Relaxed structures from a DFT study of the gas-phase abstraction TaI5 + SiCl3 → TaI4 + SiCl3I

They can include metastable forms and fragments. Learned potentials proposed many of the starting structures.

The reactants' complex (3 Cl, 5 I, 1 Si and 1 Ta atoms, doublet), relaxed in ωB97X-D3(BJ):
10
pbc="F F F"
Ta 0.792 -1.557 -0.995
I 2.889 -0.396 0.033
I 0.735 -2.27 -3.505
I -1.277 -2.009 0.51
I -0.176 0.815 -1.663
I 1.807 -3.923 -0.363
Cl -2.897 1.532 1.08
Si -1.352 2.56 1.923
Cl -0.686 3.977 0.619
Cl 0.166 1.272 2.361
